Relaxed structures: Pnnm FeSe2(010) on I-42d SiO2(100)

2 cells of FeSe2(010) on 1 of SiO2(100), with [100] along [010]; the film is strained by +2.4% and +2.2% in the plane and −0.6% along its normal. The learned potential PET-MAD placed the film on the substrate, for up to three pairs of terminations. DFT then relaxed up to 6 Å on each side of the interface, with the rest of the substrate held and the rest of the film rigid, and the same atoms of each slab alone.

The strained slab of Pnnm FeSe2(010) alone (16 Fe and 32 Se atoms), relaxed in r2SCAN+rVV10:
48
Lattice="4.8856 0 0 0 7.2981 0 0 0 34.56" pbc="T T F"
Se 0.087 0.022 6.55
Se 0.087 3.671 6.55
Fe 3.733 1.847 7.389
Fe 3.733 5.495 7.389
Se 2.255 0.022 7.972
Se 2.255 3.671 7.972
Se 4.709 1.846 9.412
Se 4.709 5.495 9.411
Fe 1.198 0.021 10.134
Fe 1.198 3.671 10.134
Se 2.592 1.847 10.882
Se 2.592 5.496 10.882
Se 0.157 0.02 12.253
Se 0.157 3.669 12.253
Fe 3.647 1.848 12.994
Fe 3.647 5.497 12.994
Se 2.248 0.032 13.733
Se 2.248 3.681 13.733
Se 4.689 1.855 15.109
Se 4.689 5.504 15.109
Fe 1.202 0.024 15.849
Fe 1.202 3.673 15.849
Se 2.598 1.844 16.59
Se 2.598 5.493 16.59
Se 0.157 0.02 17.964
Se 0.157 3.669 17.964
Fe 3.647 1.848 18.705
Fe 3.647 5.497 18.705
Se 2.248 0.032 19.445
Se 2.248 3.681 19.445
Se 4.689 1.855 20.82
Se 4.689 5.504 20.82
Fe 1.202 0.024 21.56
Fe 1.202 3.673 21.56
Se 2.598 1.844 22.301
Se 2.598 5.493 22.301
Se 0.149 0.021 23.669
Se 0.149 3.67 23.669
Fe 3.639 1.845 24.411
Fe 3.639 5.494 24.411
Se 2.26 0.022 25.145
Se 2.26 3.671 25.145
Se 4.688 1.845 26.592
Se 4.688 5.495 26.592
Fe 1.3 0.02 27.153
Fe 1.3 3.669 27.153
Se 2.553 1.847 28.003
Se 2.553 5.496 28.003
